Relaxed structures from a DFT study of Zn on Si's site in Si2N2O (Cmc21)

They can include metastable forms and reference structures, such as a clean host or a free molecule. Learned potentials proposed many of the starting structures, and made any amorphous part.

A periodic cell (N64O32Si63Zn, charge -2), relaxed in DD-r2SCAN (31.1% exact exchange):
160
Lattice="-4.4162 -8.2106 -9.6588 4.4162 8.2106 -9.6588 13.2486 2.7369 0" pbc="T T T"
N 6.369 2.067 -17.651
N 11.31 2.061 -17.658
N 1.914 -0.68 -17.646
O 8.848 1.124 -17.169
O 13.242 3.877 -17.116
Si 1.557 0.822 -16.882
Si 7.289 0.822 -16.908
Si 10.411 0.809 -16.907
Si 11.672 3.558 -16.877
N 10.789 0.644 -15.265
N 2.468 -2.056 -15.229
N 1.982 0.683 -15.235
N 6.946 0.695 -15.236
N 2.501 3.405 -15.229
N 6.341 3.438 -15.237
N 11.274 3.409 -15.236
O 8.809 4.355 -14.911
O 0.008 -1.096 -14.818
O 4.472 1.586 -14.83
O 8.832 -1.159 -14.747
Si 1.547 -0.801 -14.479
Si 7.281 -0.816 -14.487
Si 10.397 -0.832 -14.484
Si 2.926 1.905 -14.489
Si 6.011 1.927 -14.501
Si 11.683 1.907 -14.466
Si 7.292 4.671 -14.515
Si 10.353 4.668 -14.486
N 11.371 1.897 -12.861
N 10.518 4.891 -12.872
N 2.467 -3.409 -12.819
N 6.349 -3.414 -12.826
N 10.704 -0.754 -12.807
N 1.949 -0.667 -12.827
N 6.896 -0.67 -12.826
N 2.746 2.034 -12.804
N 6.36 2.074 -12.831
N 6.983 4.81 -12.832
N 15.212 7.508 -12.814
O 13.483 4.171 -12.539
O -0.015 -4.356 -12.312
O 4.417 -1.608 -12.318
O 8.841 1.116 -12.293
O 4.487 3.994 -12.28
O 8.783 6.827 -12.202
Si -1.583 -4.674 -12.07
Si 1.552 -4.648 -12.072
Si 2.846 -1.9 -12.078
Si 5.98 -1.91 -12.079
Si 7.285 0.83 -12.074
Si 10.43 0.809 -12.079
Si 1.623 0.892 -12.119
Si 2.94 3.563 -12.073
Si 6.036 3.589 -12.076
Zn 11.759 3.631 -12.062
Si 7.269 6.329 -12.06
Si 10.33 6.315 -12.075
N -1.939 -4.815 -10.401
N 1.926 -4.791 -10.407
N 6.879 -4.8 -10.418
N 2.491 -2.051 -10.413
N 6.349 -2.06 -10.416
N 1.952 0.676 -10.426
N 6.895 0.675 -10.415
N 10.771 0.664 -10.391
N 2.513 3.414 -10.416
N 6.386 3.409 -10.41
N 6.854 6.138 -10.406
N 10.745 6.169 -10.397
N 11.331 8.899 -10.404
N 15.186 8.881 -10.413
N 11.375 3.431 -10.188
O 0.006 -6.619 -9.879
O 4.409 -3.875 -9.895
O 0.008 -1.202 -9.861
O 8.831 -1.156 -9.889
O 4.429 1.607 -9.876
O 8.835 4.375 -9.877
O 4.401 7.089 -9.902
O 13.252 7.074 -9.886
Si -1.563 -6.309 -9.652
Si 1.571 -6.297 -9.655
Si 5.974 -3.559 -9.661
Si 2.844 -3.549 -9.662
Si 1.55 -0.813 -9.676
Si 7.272 -0.824 -9.665
Si 10.398 -0.823 -9.655
Si 2.856 1.904 -9.664
Si 5.994 1.917 -9.658
Si 11.678 7.377 -9.662
Si 14.819 7.373 -9.67
Si 16.087 10.127 -9.658
Si 11.691 1.922 -9.629
Si 10.422 4.644 -9.637
Si 7.282 4.658 -9.649
Si 5.964 7.383 -9.65
N -1.938 -6.165 -7.991
N 2.466 -3.403 -8.001
N 6.358 -3.414 -8.008
N 1.934 -0.664 -8.004
N 6.887 -0.669 -8.01
N 10.753 -0.705 -7.98
N 2.476 2.057 -7.999
N 6.37 2.063 -7.993
N 6.895 4.803 -7.984
N 11.309 7.537 -7.989
N 15.199 7.523 -8.01
N 11.352 2.006 -7.926
N 10.719 4.808 -7.938
O -0.004 -4.351 -7.492
O 4.411 -1.599 -7.508
O 8.839 1.121 -7.476
O 4.421 3.859 -7.479
O 13.234 3.892 -7.456
O 8.814 6.654 -7.46
Si 2.846 -1.899 -7.254
Si 5.978 -1.913 -7.258
Si 11.664 3.553 -7.253
Si -1.566 -4.666 -7.239
Si 1.562 -4.645 -7.244
Si 1.547 0.827 -7.248
Si 7.275 0.817 -7.24
Si 10.402 0.799 -7.222
Si 2.854 3.552 -7.244
Si 5.987 3.559 -7.239
Si 7.257 6.306 -7.229
Si 10.377 6.31 -7.228
N 2.466 -2.041 -5.591
N 6.358 -2.049 -5.618
N 1.929 0.676 -5.581
N 6.906 0.674 -5.578
N 10.749 0.658 -5.552
N 2.484 3.398 -5.58
N 6.351 3.412 -5.575
N 11.298 3.417 -5.572
N 10.747 6.175 -5.56
O -0.02 -1.137 -5.091
O 8.832 -1.147 -5.051
O 4.423 1.59 -5.066
O 8.822 4.344 -5.056
Si 10.395 -0.851 -4.81
Si 1.539 -0.822 -4.835
Si 7.261 -0.843 -4.818
Si 2.856 1.901 -4.828
Si 5.988 1.906 -4.825
Si 11.667 1.911 -4.836
Si 7.257 4.66 -4.823
Si 10.388 4.659 -4.832
N 1.873 -0.696 -3.165
N 6.878 -0.66 -3.164
N 2.494 2.023 -3.161
N 6.363 2.068 -3.163
N 11.317 2.052 -3.165
O 8.844 1.122 -2.66
O 13.239 3.891 -2.638
Si 1.552 0.811 -2.412
Si 7.273 0.818 -2.416
Si 10.406 0.803 -2.418
Si 11.677 3.557 -2.418
N 1.936 0.666 -0.749

A periodic cell (N64O32Si63Zn, net moment 2 μB), relaxed in r2SCAN:
160
Lattice="-4.4423 -8.2515 -9.7119 4.4423 8.2515 -9.7119 13.327 2.7505 0" pbc="T T T"
N 1.946 -0.701 -17.743
N 6.399 2.075 -17.74
N 11.386 2.075 -17.745
O 8.887 1.161 -17.243
O 13.318 3.916 -17.235
Si 1.535 0.784 -16.971
Si 7.316 0.831 -16.994
Si 10.454 0.83 -16.994
Si 11.734 3.589 -16.997
N 2.501 -2.073 -15.312
N 1.939 0.674 -15.3
N 6.941 0.682 -15.322
N 10.822 0.685 -15.323
N 6.404 3.438 -15.331
N 11.387 3.437 -15.324
N 2.46 3.403 -15.163
O -0.005 -1.16 -14.827
O 8.878 -1.157 -14.821
O 4.445 1.61 -14.813
O 8.897 4.339 -14.799
Si 7.308 -0.827 -14.566
Si 10.449 -0.828 -14.571
Si 6.026 1.938 -14.579
Si 11.749 1.925 -14.572
Si 7.325 4.672 -14.567
Si 10.464 4.677 -14.563
Si 1.56 -0.849 -14.543
Si 2.883 1.876 -14.496
N 2.499 -3.44 -12.888
N 6.384 -3.433 -12.89
N 1.924 -0.701 -12.874
N 6.936 -0.677 -12.895
N 10.822 -0.678 -12.903
N 6.374 2.076 -12.899
N 11.385 2.076 -12.904
N 6.942 4.818 -12.893
N 10.838 4.824 -12.89
N 2.538 2.018 -12.822
N 15.243 7.569 -12.85
O -0.007 -4.341 -12.364
O 4.437 -1.592 -12.405
O 8.877 1.169 -12.415
O 4.428 3.919 -12.391
O 13.332 3.908 -12.387
O 8.89 6.657 -12.391
Si 10.448 0.837 -12.155
Si -1.584 -4.667 -12.138
Si 1.566 -4.672 -12.123
Si 2.873 -1.934 -12.129
Si 6.007 -1.918 -12.142
Si 1.563 0.804 -12.099
Si 7.309 0.838 -12.147
Si 2.864 3.567 -12.116
Si 6.003 3.584 -12.143
Si 11.759 3.578 -12.135
Si 7.32 6.326 -12.144
Si 10.46 6.329 -12.133
N -1.972 -4.82 -10.468
N 1.962 -4.816 -10.455
N 6.99 -4.807 -10.461
N 2.521 -2.076 -10.454
N 6.365 -2.049 -10.465
N 6.936 0.701 -10.472
N 10.822 0.693 -10.496
N 6.366 3.44 -10.465
N 11.396 3.43 -10.462
N 6.959 6.18 -10.465
N 10.821 6.181 -10.458
N 11.371 8.936 -10.458
N 1.921 0.665 -10.431
N 2.492 3.431 -10.446
N 15.265 8.947 -10.446
O 4.485 -3.937 -10.058
O 8.86 -1.156 -10.112
O -0.001 -1.177 -9.956
O 4.427 1.589 -9.978
O 8.887 4.33 -9.955
O 13.32 7.104 -9.964
O -0.005 -6.657 -9.94
O 4.452 7.073 -9.936
Si -1.582 -6.333 -9.764
Si 1.572 -6.315 -9.692
Si 2.934 -3.588 -9.719
Si 6.031 -3.571 -9.73
Si 1.567 -0.857 -9.689
Si 7.323 -0.813 -9.736
Si 10.41 -0.809 -9.73
Si 2.86 1.912 -9.701
Si 5.993 1.925 -9.716
Si 11.754 1.905 -9.707
Si 7.317 4.663 -9.712
Si 10.461 4.663 -9.707
Si 6.023 7.414 -9.724
Si 11.748 7.426 -9.708
Si 14.89 7.428 -9.703
Si 16.209 10.179 -9.704
N -1.941 -6.301 -8.073
N 10.62 -0.626 -8.087
N 2.737 -3.452 -8.022
N 6.375 -3.419 -8.047
N 1.953 -0.707 -8.023
N 7.018 -0.672 -8.044
N 2.505 2.059 -8.027
N 6.341 2.062 -8.037
N 11.378 2.066 -8.036
N 6.943 4.809 -8.035
N 10.83 4.816 -8.033
N 11.386 7.569 -8.032
N 15.26 7.568 -8.031
O 0.238 -4.05 -7.74
O 4.498 -1.477 -7.514
O 4.432 3.928 -7.526
O 13.331 3.895 -7.537
O 8.887 6.654 -7.529
O 8.852 1.32 -7.437
Zn -1.446 -4.579 -7.262
Si 1.655 -4.615 -7.316
Si 2.947 -1.909 -7.282
Si 6.051 -1.892 -7.292
Si 1.573 0.811 -7.282
Si 10.406 0.838 -7.292
Si 7.311 0.856 -7.276
Si 2.864 3.576 -7.281
Si 5.998 3.575 -7.281
Si 11.758 3.568 -7.285
Si 7.326 6.306 -7.272
Si 10.463 6.325 -7.281
N 2.537 -2.066 -5.613
N 6.4 -2.073 -5.614
N 1.936 0.677 -5.608
N 6.915 0.677 -5.606
N 10.829 0.671 -5.603
N 2.492 3.433 -5.61
N 6.377 3.431 -5.607
N 11.393 3.428 -5.605
N 10.823 6.181 -5.606
O 0.006 -1.175 -5.101
O 8.873 -1.149 -5.1
O 4.432 1.598 -5.107
O 8.885 4.338 -5.1
Si 1.58 -0.843 -4.868
Si 7.297 -0.823 -4.85
Si 2.862 1.922 -4.859
Si 11.763 1.914 -4.856
Si 10.459 4.667 -4.853
Si 10.422 -0.8 -4.807
Si 6 1.922 -4.848
Si 7.315 4.66 -4.846
N 1.946 -0.693 -3.193
N 6.943 -0.678 -3.174
N 2.501 2.069 -3.185
N 6.37 2.069 -3.174
N 11.388 2.064 -3.177
O 8.878 1.17 -2.662
O 13.331 3.903 -2.711
Si 1.57 0.819 -2.456
Si 7.304 0.835 -2.417
Si 10.448 0.843 -2.404
Si 11.765 3.58 -2.433
N 1.939 0.664 -0.785

A periodic cell (N64O32Si63Zn, charge -2), relaxed in r2SCAN:
160
Lattice="-4.4423 -8.2515 -9.7119 4.4423 8.2515 -9.7119 13.327 2.7505 0" pbc="T T T"
N 11.385 2.069 -17.752
N 1.919 -0.685 -17.741
N 6.399 2.075 -17.745
O 8.9 1.148 -17.272
O 13.321 3.913 -17.218
Si 1.565 0.828 -16.974
Si 7.333 0.827 -17
Si 10.471 0.814 -16.998
Si 11.743 3.577 -16.968
N 2.491 -2.063 -15.31
N 10.845 0.65 -15.345
N 1.987 0.689 -15.317
N 6.993 0.7 -15.317
N 2.523 3.424 -15.31
N 11.348 3.427 -15.316
N 6.371 3.457 -15.318
O 8.862 4.358 -14.995
O 0.008 -1.117 -14.908
O 4.498 1.578 -14.917
O 8.884 -1.182 -14.837
Si 1.555 -0.806 -14.558
Si 7.325 -0.822 -14.565
Si 10.456 -0.838 -14.563
Si 2.944 1.914 -14.567
Si 6.044 1.935 -14.58
Si 7.337 4.691 -14.592
Si 10.414 4.689 -14.562
Si 11.754 1.915 -14.543
N 2.489 -3.427 -12.887
N 6.378 -3.433 -12.893
N 10.759 -0.759 -12.875
N 1.95 -0.671 -12.894
N 6.944 -0.675 -12.893
N 11.45 1.906 -12.926
N 2.763 2.042 -12.871
N 6.391 2.082 -12.898
N 7.028 4.832 -12.899
N 10.579 4.906 -12.937
N 15.294 7.544 -12.881
O 13.556 4.212 -12.612
O -0.015 -4.36 -12.388
O 4.443 -1.597 -12.395
O 8.894 1.141 -12.37
O 4.511 4.027 -12.356
O 8.837 6.872 -12.281
Si 1.621 0.901 -12.184
Si -1.59 -4.695 -12.136
Si 1.56 -4.669 -12.137
Si 2.864 -1.906 -12.143
Si 6.013 -1.917 -12.144
Si 7.331 0.837 -12.14
Si 10.491 0.816 -12.146
Si 2.956 3.581 -12.139
Si 6.067 3.608 -12.142
Zn 11.829 3.646 -12.125
Si 10.392 6.344 -12.141
Si 7.316 6.361 -12.126
N -1.943 -4.835 -10.456
N 1.93 -4.813 -10.462
N 6.928 -4.822 -10.472
N 2.513 -2.059 -10.467
N 6.379 -2.067 -10.47
N 1.953 0.682 -10.48
N 6.944 0.681 -10.469
N 2.534 3.433 -10.47
N 6.414 3.428 -10.465
N 6.906 6.171 -10.46
N 10.8 6.2 -10.452
N 11.404 8.944 -10.459
N 15.269 8.927 -10.467
N 10.827 0.672 -10.446
N 11.456 3.453 -10.244
O 4.435 -3.911 -9.959
O 8.884 -1.178 -9.952
O 4.428 7.105 -9.965
O 0.005 -6.668 -9.942
O 0.007 -1.227 -9.922
O 4.455 1.596 -9.939
O 8.889 4.374 -9.941
O 13.329 7.093 -9.95
Si -1.571 -6.341 -9.704
Si 1.579 -6.33 -9.707
Si 2.863 -3.568 -9.715
Si 6.008 -3.579 -9.713
Si 1.557 -0.819 -9.728
Si 7.317 -0.829 -9.717
Si 10.458 -0.827 -9.707
Si 2.873 1.911 -9.716
Si 6.027 1.925 -9.71
Si 11.763 1.932 -9.681
Si 7.329 4.678 -9.702
Si 10.484 4.663 -9.69
Si 5.999 7.417 -9.702
Si 11.748 7.411 -9.715
Si 14.904 7.407 -9.722
Si 16.185 10.175 -9.709
N 6.936 -0.675 -8.051
N 15.281 7.558 -8.051
N -1.942 -6.197 -8.032
N 2.489 -3.422 -8.042
N 6.388 -3.433 -8.049
N 1.937 -0.669 -8.045
N 10.809 -0.709 -8.021
N 11.427 2.015 -7.968
N 2.498 2.065 -8.039
N 6.399 2.072 -8.034
N 6.945 4.824 -8.026
N 10.775 4.829 -7.98
N 11.384 7.572 -8.03
O 4.437 -1.59 -7.557
O -0.004 -4.355 -7.542
O 8.891 1.145 -7.525
O 4.447 3.897 -7.529
O 13.313 3.929 -7.504
O 8.867 6.704 -7.51
Si -1.574 -4.686 -7.277
Si 1.57 -4.667 -7.283
Si 2.865 -1.907 -7.293
Si 6.012 -1.921 -7.296
Si 1.555 0.833 -7.286
Si 7.32 0.823 -7.279
Si 10.462 0.806 -7.26
Si 2.873 3.571 -7.282
Si 6.021 3.579 -7.278
Si 11.735 3.573 -7.291
Si 7.303 6.339 -7.268
Si 10.437 6.343 -7.267
N 6.388 -2.058 -5.644
N 2.489 -2.049 -5.618
N 1.933 0.681 -5.608
N 6.955 0.68 -5.606
N 10.805 0.664 -5.58
N 2.506 3.417 -5.608
N 6.381 3.432 -5.603
N 11.374 3.436 -5.599
N 10.803 6.207 -5.587
O -0.019 -1.16 -5.126
O 8.885 -1.169 -5.089
O 4.449 1.581 -5.103
O 8.874 4.348 -5.091
Si 1.547 -0.828 -4.86
Si 2.875 1.908 -4.853
Si 6.022 1.914 -4.851
Si 11.738 1.919 -4.861
Si 10.448 4.681 -4.857
Si 10.455 -0.857 -4.836
Si 7.306 -0.849 -4.844
Si 7.302 4.682 -4.849
N 1.879 -0.701 -3.179
N 6.927 -0.667 -3.179
N 2.517 2.032 -3.175
N 6.393 2.076 -3.178
N 11.391 2.06 -3.179
O 8.896 1.145 -2.682
O 13.318 3.927 -2.662
Si 1.56 0.817 -2.424
Si 7.318 0.823 -2.428
Si 10.465 0.809 -2.43
Si 11.748 3.577 -2.43
N 1.94 0.672 -0.75

A periodic cell (N64O32Si63Zn, net moment 2 μB), relaxed in HSEsol:
160
Lattice="-4.4282 -8.2274 -9.672 4.4282 8.2274 -9.672 13.2845 2.7425 0" pbc="T T T"
N 1.941 -0.707 -17.671
N 6.399 2.073 -17.667
N 11.346 2.071 -17.675
O 8.863 1.139 -17.164
O 13.275 3.896 -17.165
Si 1.522 0.759 -16.903
Si 7.295 0.827 -16.924
Si 10.426 0.825 -16.925
Si 11.693 3.579 -16.931
N 2.487 -2.072 -15.251
N 6.909 0.676 -15.26
N 10.799 0.679 -15.262
N 6.406 3.425 -15.269
N 11.347 3.425 -15.265
N 1.938 0.67 -15.242
N 2.435 3.39 -15.105
O -0.003 -1.141 -14.761
O 8.85 -1.138 -14.756
O 4.431 1.639 -14.752
O 8.875 4.341 -14.728
Si 1.558 -0.851 -14.483
Si 7.284 -0.824 -14.506
Si 10.416 -0.825 -14.513
Si 6.015 1.938 -14.522
Si 11.712 1.921 -14.514
Si 7.307 4.66 -14.506
Si 10.436 4.665 -14.504
Si 2.876 1.853 -14.43
N 10.794 -0.673 -12.853
N 11.341 2.074 -12.854
N 2.48 -3.428 -12.836
N 6.372 -3.42 -12.838
N 1.93 -0.696 -12.824
N 6.906 -0.673 -12.843
N 2.521 2.015 -12.771
N 6.359 2.071 -12.848
N 6.913 4.806 -12.842
N 10.816 4.813 -12.84
N 15.208 7.551 -12.802
O 4.422 -1.602 -12.352
O 8.848 1.153 -12.36
O -0.009 -4.344 -12.302
O 4.413 3.891 -12.338
O 13.29 3.881 -12.332
O 8.862 6.622 -12.334
Si -1.584 -4.653 -12.088
Si 1.56 -4.659 -12.07
Si 2.865 -1.932 -12.078
Si 5.989 -1.914 -12.093
Si 7.285 0.834 -12.097
Si 10.415 0.835 -12.107
Si 2.854 3.556 -12.064
Si 5.985 3.571 -12.094
Si 11.721 3.566 -12.085
Si 7.296 6.305 -12.094
Si 10.428 6.309 -12.083
Si 1.557 0.797 -12.047
N 10.795 0.69 -10.457
N -1.981 -4.807 -10.425
N 1.961 -4.804 -10.411
N 6.962 -4.795 -10.42
N 2.507 -2.074 -10.412
N 6.349 -2.045 -10.423
N 1.922 0.658 -10.388
N 6.902 0.697 -10.432
N 2.472 3.417 -10.405
N 6.353 3.427 -10.425
N 11.354 3.417 -10.421
N 6.931 6.157 -10.423
N 10.794 6.16 -10.417
N 11.32 8.908 -10.417
N 15.224 8.917 -10.405
O 8.827 -1.136 -10.088
O 4.472 -3.914 -10.03
O -0.008 -6.623 -9.868
O 0 -1.161 -9.909
O 4.409 1.6 -9.938
O 8.86 4.329 -9.911
O 4.438 7.065 -9.897
O 13.276 7.102 -9.917
Si -1.582 -6.313 -9.736
Si 2.928 -3.578 -9.677
Si 6.011 -3.56 -9.694
Si 7.298 -0.809 -9.7
Si 10.366 -0.798 -9.689
Si 2.848 1.906 -9.661
Si 5.972 1.92 -9.677
Si 11.715 1.901 -9.667
Si 7.294 4.647 -9.673
Si 10.429 4.65 -9.668
Si 6.004 7.388 -9.683
Si 11.707 7.407 -9.668
Si 14.841 7.408 -9.663
Si 16.159 10.151 -9.666
Si 1.569 -6.292 -9.646
Si 1.563 -0.857 -9.647
N 10.564 -0.618 -8.053
N -1.964 -6.273 -8.044
N 2.748 -3.441 -7.988
N 6.358 -3.406 -8.018
N 1.956 -0.705 -7.99
N 6.997 -0.668 -8.013
N 2.491 2.054 -7.995
N 6.319 2.055 -8.006
N 11.334 2.064 -8.005
N 6.918 4.789 -8.003
N 10.803 4.805 -8.002
N 11.342 7.549 -8
N 15.221 7.548 -8.001
O 0.25 -4.06 -7.686
O 4.49 -1.469 -7.475
O 4.418 3.905 -7.487
O 13.29 3.868 -7.502
O 8.857 6.621 -7.492
O 8.817 1.326 -7.393
Si 1.665 -4.597 -7.287
Zn -1.445 -4.538 -7.26
Si 2.945 -1.907 -7.254
Si 6.035 -1.885 -7.264
Si 1.57 0.805 -7.252
Si 10.362 0.84 -7.267
Si 2.855 3.564 -7.251
Si 5.98 3.561 -7.251
Si 11.721 3.557 -7.256
Si 10.429 6.305 -7.251
Si 7.286 0.854 -7.247
Si 7.3 6.28 -7.244
N 2.526 -2.063 -5.592
N 6.39 -2.071 -5.595
N 1.937 0.672 -5.585
N 6.885 0.67 -5.584
N 10.795 0.673 -5.583
N 2.476 3.419 -5.589
N 6.366 3.416 -5.586
N 11.352 3.418 -5.584
N 10.795 6.16 -5.584
O 0.006 -1.161 -5.074
O 8.843 -1.146 -5.075
O 4.418 1.607 -5.078
O 8.858 4.337 -5.071
Si 1.577 -0.843 -4.85
Si 7.27 -0.821 -4.831
Si 10.373 -0.773 -4.782
Si 2.852 1.917 -4.838
Si 5.982 1.917 -4.828
Si 11.725 1.912 -4.837
Si 7.291 4.645 -4.826
Si 10.427 4.654 -4.834
N 1.948 -0.691 -3.182
N 6.914 -0.674 -3.163
N 2.486 2.065 -3.171
N 6.357 2.066 -3.162
N 11.343 2.061 -3.166
O 13.288 3.877 -2.696
O 8.849 1.148 -2.645
Si 1.565 0.812 -2.448
Si 7.278 0.831 -2.406
Si 10.417 0.843 -2.393
Si 11.727 3.569 -2.424
N 1.94 0.656 -0.784

A periodic cell (N64O32Si63Zn, charge -1, net moment 1 μB), relaxed in HSEsol:
160
Lattice="-4.4282 -8.2274 -9.672 4.4282 8.2274 -9.672 13.2845 2.7425 0" pbc="T T T"
N 1.915 -0.681 -17.67
N 6.376 2.067 -17.674
N 11.339 2.066 -17.684
O 8.86 1.132 -17.201
O 13.274 3.884 -17.135
Si 10.423 0.811 -16.955
Si 1.56 0.822 -16.906
Si 7.297 0.821 -16.934
Si 11.699 3.574 -16.923
N 2.454 -2.066 -15.251
N 6.963 0.695 -15.255
N 10.802 0.658 -15.295
N 6.352 3.443 -15.258
N 11.298 3.42 -15.267
N 1.968 0.676 -15.25
N 2.503 3.406 -15.246
O 4.474 1.576 -14.862
O 8.829 4.354 -14.922
O 8.866 -1.156 -14.735
O -0.01 -1.136 -14.71
Si 11.701 1.921 -14.561
Si 1.565 -0.808 -14.478
Si 7.3 -0.817 -14.505
Si 10.433 -0.832 -14.514
Si 2.927 1.905 -14.509
Si 6.013 1.928 -14.527
Si 7.301 4.679 -14.535
Si 10.372 4.689 -14.518
N 11.318 1.959 -12.881
N 6.359 2.081 -12.851
N 6.993 4.819 -12.85
N 10.576 4.871 -12.892
N 2.488 -3.423 -12.833
N 6.371 -3.423 -12.842
N 1.984 -0.677 -12.833
N 6.921 -0.669 -12.839
N 10.797 -0.701 -12.832
N 2.753 2.038 -12.819
N 15.242 7.519 -12.828
O 13.534 4.121 -12.605
O 0.001 -4.354 -12.33
O 4.443 -1.61 -12.332
O 8.848 1.153 -12.332
O 4.489 4.014 -12.301
O 8.815 6.81 -12.243
Si -1.56 -4.682 -12.078
Si 1.573 -4.665 -12.086
Si 2.875 -1.917 -12.085
Si 6.006 -1.919 -12.094
Si 7.272 0.839 -12.093
Si 1.649 0.881 -12.134
Si 2.943 3.572 -12.088
Si 6.038 3.602 -12.093
Si 7.289 6.339 -12.08
Si 10.362 6.316 -12.088
Si 10.385 0.774 -12.047
Zn 11.838 3.698 -12.039
N -1.941 -4.82 -10.414
N 1.938 -4.808 -10.419
N 6.902 -4.811 -10.43
N 2.501 -2.061 -10.421
N 6.377 -2.065 -10.429
N 1.951 0.677 -10.436
N 6.915 0.681 -10.429
N 10.803 0.666 -10.4
N 2.516 3.417 -10.429
N 6.395 3.417 -10.426
N 6.879 6.153 -10.422
N 10.776 6.166 -10.413
N 11.355 8.906 -10.418
N 15.222 8.896 -10.425
N 11.396 3.43 -10.212
O 0.003 -6.633 -9.903
O 4.424 -3.886 -9.916
O 0.005 -1.21 -9.896
O 8.86 -1.144 -9.921
O 4.439 1.601 -9.894
O 8.855 4.369 -9.9
O 4.414 7.094 -9.92
O 13.284 7.076 -9.904
Si -1.566 -6.325 -9.662
Si 1.573 -6.316 -9.669
Si 2.857 -3.563 -9.67
Si 5.99 -3.567 -9.68
Si 1.556 -0.821 -9.688
Si 7.293 -0.822 -9.679
Si 10.428 -0.835 -9.652
Si 2.864 1.907 -9.675
Si 6.004 1.924 -9.669
Si 7.298 4.666 -9.664
Si 5.98 7.397 -9.666
Si 11.708 7.384 -9.674
Si 14.854 7.382 -9.687
Si 16.133 10.143 -9.678
Si 11.732 1.929 -9.625
Si 10.438 4.647 -9.641
N -1.947 -6.177 -7.999
N 2.476 -3.414 -8.007
N 6.368 -3.415 -8.021
N 1.93 -0.667 -8.014
N 6.91 -0.669 -8.021
N 10.782 -0.705 -7.984
N 2.482 2.061 -8.007
N 6.385 2.069 -8.003
N 6.914 4.813 -7.996
N 11.336 7.547 -8
N 15.235 7.537 -8.021
N 11.384 2.01 -7.933
N 10.743 4.812 -7.946
O -0.007 -4.353 -7.508
O 4.419 -1.593 -7.525
O 8.863 1.129 -7.491
O 4.434 3.876 -7.494
O 13.267 3.906 -7.474
O 8.835 6.67 -7.46
Si 1.561 -4.656 -7.256
Si 2.852 -1.903 -7.265
Si 5.987 -1.908 -7.273
Si 1.547 0.83 -7.258
Si 2.866 3.56 -7.26
Si 11.697 3.562 -7.255
Si -1.568 -4.677 -7.242
Si 7.296 0.822 -7.249
Si 10.426 0.802 -7.223
Si 6.003 3.567 -7.248
Si 7.274 6.318 -7.239
Si 10.401 6.321 -7.234
N 6.369 -2.053 -5.626
N 2.474 -2.044 -5.597
N 1.93 0.683 -5.588
N 6.922 0.673 -5.585
N 10.779 0.656 -5.555
N 2.499 3.416 -5.587
N 6.369 3.416 -5.58
N 11.329 3.419 -5.576
N 10.789 6.183 -5.566
O 8.854 -1.159 -5.068
O -0.017 -1.143 -5.096
O 4.432 1.592 -5.071
O 8.848 4.362 -5.075
Si 10.419 -0.856 -4.815
Si 1.544 -0.82 -4.841
Si 7.283 -0.844 -4.827
Si 2.864 1.907 -4.836
Si 6.002 1.907 -4.831
Si 11.702 1.911 -4.837
Si 7.279 4.665 -4.83
Si 10.419 4.666 -4.837
N 1.892 -0.687 -3.17
N 6.899 -0.678 -3.168
N 2.488 2.05 -3.167
N 6.378 2.063 -3.165
N 11.347 2.052 -3.165
O 8.862 1.122 -2.668
O 13.276 3.902 -2.648
Si 1.554 0.818 -2.415
Si 7.291 0.81 -2.418
Si 10.428 0.802 -2.422
Si 11.712 3.56 -2.421
N 1.939 0.671 -0.749
